Relaxed point defects in RhSe2 (Pnma)

Each is one defect in a periodic cell, named by the atoms that it adds and removes. Nearby atoms may have rearranged, and its site needn't be the most stable one. Unless it was free, the lattice is the bulk crystal's, which may come from another functional.

One Rh vacancy (Rh31Se64), relaxed in r2SCAN:
95
Lattice="0 7.4575 -5.9939 0 0 -11.9878 -21.1127 0 -23.9756" pbc="T T T"
Se -20.992 6.527 -40.622
Se -18.133 6.525 -36.288
Rh -19.53 4.667 -35.447
Se -16.102 6.508 -34.806
Se -20.992 2.795 -34.628
Se -20.998 6.529 -34.621
Se -18.53 0.932 -33.191
Se -18.55 4.658 -33.183
Rh -17.001 2.815 -32.567
Rh -17.002 6.54 -32.568
Se -15.552 4.676 -31.81
Se -18.133 2.797 -30.294
Se -18.098 6.512 -30.263
Se -13.116 6.531 -30.224
Rh -19.519 0.932 -29.452
Rh -19.53 4.655 -29.453
Rh -14.637 4.695 -29.549
Se -16.102 2.813 -28.812
Se -16.08 6.614 -28.82
Se -20.998 2.793 -28.627
Se -10.52 6.514 -28.318
Se -13.593 0.932 -27.27
Se -13.517 4.693 -27.288
Se -18.537 0.932 -27.185
Se -18.55 4.664 -27.189
Rh -17.002 2.782 -26.574
Rh -17.001 6.506 -26.573
Rh -12.129 2.824 -26.463
Rh -12.128 6.547 -26.404
Se -15.548 0.932 -25.759
Se -15.552 4.646 -25.816
Se -10.649 4.64 -25.634
Rh -6.464 6.525 -24.39
Se -18.098 2.81 -24.269
Se -13.116 2.79 -24.231
Se -13.109 6.525 -24.159
Se -8.01 4.663 -23.766
Rh -14.637 4.627 -23.555
Rh -19.517 0.932 -23.459
Se -16.08 2.708 -22.827
Se -10.52 2.807 -22.324
Se -10.468 6.536 -22.343
Se -5.559 6.525 -22.133
Rh -9.007 0.932 -21.506
Rh -8.995 4.664 -21.504
Se -13.486 0.932 -21.292
Se -13.517 4.628 -21.294
Se -7.619 2.791 -20.653
Se -7.61 6.519 -20.649
Rh -12.129 6.498 -20.469
Rh -12.128 2.775 -20.411
Se -15.512 0.932 -19.84
Se -10.646 0.932 -19.616
Se -10.649 4.682 -19.64
Se -5.007 4.662 -19.134
Rh -1.574 6.527 -18.486
Rh -6.464 2.796 -18.396
Rh -6.47 6.525 -18.397
Se -13.109 2.797 -18.165
Se -8.005 0.932 -17.764
Se -8.01 4.659 -17.772
Rh -14.658 0.932 -17.556
Se -2.959 4.662 -17.642
Se -10.468 2.786 -16.349
Se -5.559 2.797 -16.14
Se -5.564 6.527 -16.139
Rh -8.986 0.932 -15.501
Rh -8.995 4.658 -15.51
Rh -4.102 0.932 -15.393
Rh -4.103 4.662 -15.394
Se -2.557 2.797 -14.76
Se -2.556 6.526 -14.761
Se -7.61 2.803 -14.655
Se -7.619 6.531 -14.659
Se -10.679 0.932 -13.658
Se -0.094 4.661 -13.33
Se -5.008 0.932 -13.139
Se -5.007 4.66 -13.14
Rh -1.574 2.795 -12.492
Rh -1.576 6.526 -12.492
Rh -6.47 2.797 -12.403
Se -8.024 0.932 -11.779
Se -2.959 0.932 -11.648
Se -2.959 4.66 -11.648
Se -5.564 2.795 -10.145
Rh -4.103 0.932 -9.4
Rh -4.103 4.66 -9.4
Se -2.556 2.796 -8.767
Se -2.557 6.525 -8.766
Se -0.094 0.932 -7.33
Se -0.094 4.661 -7.336
Se -5.006 0.932 -7.147
Rh -1.576 2.796 -6.498
Se -2.962 0.932 -5.653
Se -0.089 0.932 -1.338

One interstitial H atom (HRh32Se64, charge +1), loosely relaxed in r2SCAN:
97
Lattice="0 7.4575 -5.9939 0 -7.4575 -5.9939 -21.1127 0 0" pbc="T T T"
Se -16.126 -0.937 -10.904
Se -20.964 -0.934 -10.635
Se -10.404 -0.932 -10.313
Se -5.555 -0.933 -10.058
Se -13.522 -2.782 -9.402
Rh -8.953 -2.801 -9.435
Se -13.524 0.924 -9.381
Rh -8.951 0.914 -9.419
Se -18.557 -2.797 -9.262
Rh -4.12 -2.798 -9.309
Se -18.566 0.93 -9.258
Rh -4.12 0.931 -9.312
Se -2.567 -0.933 -8.695
Se -2.566 2.794 -8.695
Rh -17.004 -0.927 -8.648
Se -7.594 -0.937 -8.569
Rh -17.014 2.796 -8.641
Se -7.582 2.795 -8.561
Rh -12.158 -0.938 -8.519
Rh -12.161 2.795 -8.519
Se -15.569 -2.784 -7.907
Se -15.572 0.939 -7.9
Se -15.572 4.653 -7.899
Se -10.703 -2.806 -7.646
Se -10.711 0.928 -7.624
Se -10.711 4.662 -7.624
Se -0.166 -2.798 -7.318
Se -0.165 0.93 -7.316
Se -0.165 4.66 -7.316
Se -5.001 -2.798 -7.053
Se -4.996 0.93 -7.055
Se -4.996 4.66 -7.054
Se -18.17 -4.663 -6.402
Se -13.255 -4.66 -6.375
Rh -1.609 -4.662 -6.427
Se -18.169 -0.941 -6.41
Rh -1.61 -0.934 -6.427
Se -18.167 2.794 -6.398
Rh -1.609 2.795 -6.425
Se -18.169 6.533 -6.41
Rh -1.609 6.524 -6.426
Rh -6.445 -4.663 -6.313
Rh -6.443 -0.931 -6.315
Se -13.128 2.797 -6.257
Rh -6.438 2.795 -6.319
Se -13.118 6.515 -6.251
Rh -6.443 6.52 -6.315
Se -13.118 -0.927 -6.249
Se -7.991 -6.533 -5.697
Se -7.991 -2.793 -5.697
Rh -14.678 0.932 -5.653
Se -7.99 0.932 -5.705
Rh -14.68 4.66 -5.651
Se -7.991 4.658 -5.704
Rh -14.68 -6.551 -5.626
Se -2.965 -6.527 -5.564
Rh -14.683 -2.773 -5.622
Se -2.965 -2.799 -5.563
Se -2.964 0.93 -5.562
Se -2.963 4.66 -5.561
Rh -19.52 -6.526 -5.535
H -12.053 -4.662 -5.474
Rh -19.519 -2.798 -5.536
Rh -19.515 0.928 -5.535
Rh -19.514 4.663 -5.536
Se -16.144 -4.664 -4.896
Se -16.126 -0.926 -4.911
Se -16.127 2.794 -4.909
Se -20.965 -4.662 -4.641
Se -20.964 -0.934 -4.641
Se -20.961 2.796 -4.645
Se -10.379 -4.663 -4.289
Se -10.403 -0.936 -4.321
Se -10.401 2.795 -4.328
Se -5.557 -4.662 -4.061
Se -5.555 -0.936 -4.064
Se -5.554 2.795 -4.062
Se -13.523 -2.79 -3.384
Rh -8.952 -2.782 -3.426
Se -13.522 0.915 -3.408
Rh -8.952 0.932 -3.442
Se -18.567 -2.796 -3.264
Rh -4.119 -2.799 -3.317
Se -18.556 0.933 -3.267
Rh -4.12 0.93 -3.316
Rh -17.004 -0.939 -2.655
Se -2.567 -0.934 -2.701
Se -2.567 2.795 -2.701
Se -7.593 -0.932 -2.576
Rh -17.002 2.797 -2.648
Rh -12.134 2.795 -2.557
Se -7.589 2.795 -2.578
Rh -12.155 -0.927 -2.526
Se -15.571 0.919 -1.914
Se -10.702 0.94 -1.652
Se -0.166 0.931 -1.324
Se -5.001 0.93 -1.06

One interstitial H atom (HRh32Se64, charge -1), loosely relaxed in r2SCAN:
97
Lattice="0 7.4575 -5.9939 0 -7.4575 -5.9939 -21.1127 0 0" pbc="T T T"
Se -16.082 -0.949 -10.914
Se -20.974 -0.934 -10.66
H -18.026 0.916 -10.711
Se -10.385 -0.937 -10.344
Se -5.557 -0.934 -10.066
Se -13.49 -2.8 -9.421
Rh -8.948 -2.801 -9.44
Se -13.491 0.926 -9.418
Rh -8.948 0.928 -9.441
Se -18.547 -2.804 -9.279
Rh -4.122 -2.799 -9.326
Rh -4.118 0.929 -9.328
Se -18.536 0.927 -9.196
Se -2.567 -0.937 -8.707
Se -2.567 2.796 -8.707
Rh -16.973 -0.956 -8.632
Rh -12.138 -0.937 -8.555
Se -7.6 -0.936 -8.572
Rh -16.975 2.807 -8.634
Rh -12.138 2.79 -8.555
Se -7.6 2.791 -8.572
Se -15.541 -2.805 -7.922
Se -15.529 0.926 -7.909
Se -15.541 4.657 -7.923
Se -10.703 -2.802 -7.653
Se -10.701 0.926 -7.654
Se -10.703 4.655 -7.653
Se -0.166 -2.791 -7.346
Se -0.177 0.929 -7.335
Se -0.167 4.648 -7.345
Se -5.006 -2.799 -7.072
Se -5.005 0.929 -7.071
Se -5.006 4.657 -7.071
Rh -1.609 -4.663 -6.453
Se -18.168 -4.625 -6.456
Se -18.169 6.477 -6.458
Rh -1.609 6.521 -6.453
Se -18.155 -0.945 -6.401
Rh -1.607 -0.937 -6.436
Se -18.155 2.798 -6.401
Rh -1.607 2.794 -6.436
Se -13.109 -4.665 -6.289
Rh -6.441 -4.664 -6.328
Se -13.099 -0.936 -6.288
Rh -6.443 -0.935 -6.328
Se -13.099 2.788 -6.288
Rh -6.442 2.793 -6.328
Se -13.108 6.518 -6.289
Rh -6.441 6.521 -6.328
Rh -14.642 -6.531 -5.666
Se -7.986 -6.529 -5.711
Rh -14.638 -2.795 -5.668
Se -7.987 -2.8 -5.711
Rh -14.637 0.926 -5.663
Se -7.987 0.929 -5.71
Rh -14.637 4.648 -5.669
Se -7.987 4.657 -5.711
Rh -19.567 -6.53 -5.595
Se -2.964 -6.529 -5.58
Rh -19.536 -2.8 -5.557
Se -2.957 -2.802 -5.578
Rh -19.524 0.927 -5.564
Se -2.965 0.928 -5.572
Rh -19.536 4.654 -5.557
Se -2.957 4.659 -5.578
Se -16.083 -4.657 -4.92
Se -16.082 -0.935 -4.921
Se -16.082 2.787 -4.92
Se -20.975 -4.669 -4.667
Se -20.963 -0.93 -4.653
Se -20.963 2.784 -4.652
Se -10.385 -4.666 -4.35
Se -10.386 -0.937 -4.347
Se -10.386 2.792 -4.347
Se -5.557 -4.665 -4.072
Se -5.559 -0.936 -4.072
Se -5.559 2.794 -4.073
Se -13.49 -2.805 -3.427
Rh -8.948 -2.802 -3.446
Se -13.495 0.926 -3.419
Rh -8.949 0.928 -3.444
Se -18.548 -2.801 -3.285
Rh -4.122 -2.801 -3.332
Se -18.541 0.927 -3.292
Rh -4.123 0.929 -3.333
Rh -16.982 -0.941 -2.674
Se -2.571 -0.938 -2.721
Rh -16.982 2.793 -2.672
Se -2.571 2.796 -2.722
Rh -12.141 -0.938 -2.559
Se -7.6 -0.937 -2.577
Rh -12.141 2.791 -2.559
Se -7.6 2.793 -2.577
Se -15.547 0.926 -1.926
Se -10.704 0.926 -1.658
Se -0.171 0.929 -1.357
Se -5.007 0.929 -1.077

One interstitial H atom (HRh32Se64, atomic moments summing to 0.9 μB), relaxed in r2SCAN:
97
Lattice="0 7.4575 -5.9939 0 -7.4575 -5.9939 -21.1127 0 0" pbc="T T T"
Se -16.089 -0.949 -10.917
Se -20.971 -0.934 -10.663
H -18.021 0.924 -10.705
Se -10.385 -0.937 -10.342
Se -5.558 -0.935 -10.063
Se -13.495 -2.799 -9.424
Rh -8.947 -2.801 -9.439
Se -13.496 0.926 -9.421
Rh -8.946 0.927 -9.44
Se -18.548 -2.803 -9.277
Rh -4.12 -2.799 -9.325
Rh -4.115 0.928 -9.326
Se -18.536 0.927 -9.192
Se -2.567 -0.938 -8.707
Se -2.567 2.795 -8.707
Rh -16.974 -0.955 -8.635
Rh -12.143 -0.937 -8.556
Se -7.596 -0.936 -8.571
Rh -16.975 2.808 -8.636
Rh -12.143 2.79 -8.556
Se -7.596 2.791 -8.571
Se -15.538 -2.805 -7.927
Se -15.527 0.927 -7.912
Se -15.538 4.659 -7.927
Se -10.705 -2.802 -7.656
Se -10.703 0.926 -7.657
Se -10.705 4.655 -7.656
Se -0.166 -2.791 -7.342
Se -0.178 0.928 -7.331
Se -0.166 4.648 -7.342
Se -5.001 -2.8 -7.07
Se -5 0.928 -7.069
Se -5.001 4.656 -7.07
Rh -1.612 -4.664 -6.454
Se -18.16 -4.624 -6.453
Se -18.161 6.478 -6.453
Rh -1.612 6.52 -6.454
Se -18.15 -0.945 -6.399
Rh -1.611 -0.938 -6.438
Se -18.15 2.799 -6.399
Rh -1.611 2.794 -6.438
Se -13.11 -4.666 -6.289
Rh -6.436 -4.664 -6.326
Se -13.099 -0.936 -6.287
Rh -6.437 -0.936 -6.327
Se -13.099 2.79 -6.287
Rh -6.437 2.792 -6.327
Se -13.11 6.52 -6.289
Rh -6.436 6.521 -6.326
Rh -14.652 -6.531 -5.668
Se -7.986 -6.529 -5.711
Rh -14.645 -2.795 -5.671
Se -7.987 -2.801 -5.71
Rh -14.642 0.927 -5.664
Se -7.987 0.928 -5.71
Rh -14.645 4.648 -5.671
Se -7.987 4.657 -5.71
Rh -19.559 -6.53 -5.592
Se -2.968 -6.529 -5.582
Rh -19.53 -2.801 -5.554
Se -2.962 -2.802 -5.58
Rh -19.519 0.927 -5.562
Se -2.969 0.928 -5.574
Rh -19.53 4.655 -5.554
Se -2.962 4.659 -5.58
Se -16.089 -4.655 -4.923
Se -16.087 -0.934 -4.923
Se -16.087 2.787 -4.923
Se -20.971 -4.669 -4.669
Se -20.96 -0.93 -4.655
Se -20.96 2.784 -4.655
Se -10.385 -4.666 -4.348
Se -10.386 -0.937 -4.345
Se -10.386 2.792 -4.345
Se -5.558 -4.666 -4.069
Se -5.56 -0.936 -4.069
Se -5.56 2.793 -4.069
Se -13.495 -2.806 -3.43
Rh -8.947 -2.802 -3.445
Se -13.499 0.927 -3.421
Rh -8.947 0.927 -3.444
Se -18.548 -2.8 -3.283
Rh -4.12 -2.801 -3.331
Se -18.541 0.927 -3.291
Rh -4.121 0.929 -3.332
Rh -16.983 -0.94 -2.677
Se -2.57 -0.939 -2.722
Rh -16.984 2.794 -2.676
Se -2.57 2.796 -2.722
Rh -12.146 -0.938 -2.56
Se -7.597 -0.937 -2.576
Rh -12.146 2.792 -2.56
Se -7.597 2.792 -2.576
Se -15.545 0.927 -1.93
Se -10.706 0.927 -1.663
Se -0.17 0.928 -1.351
Se -5.003 0.928 -1.075
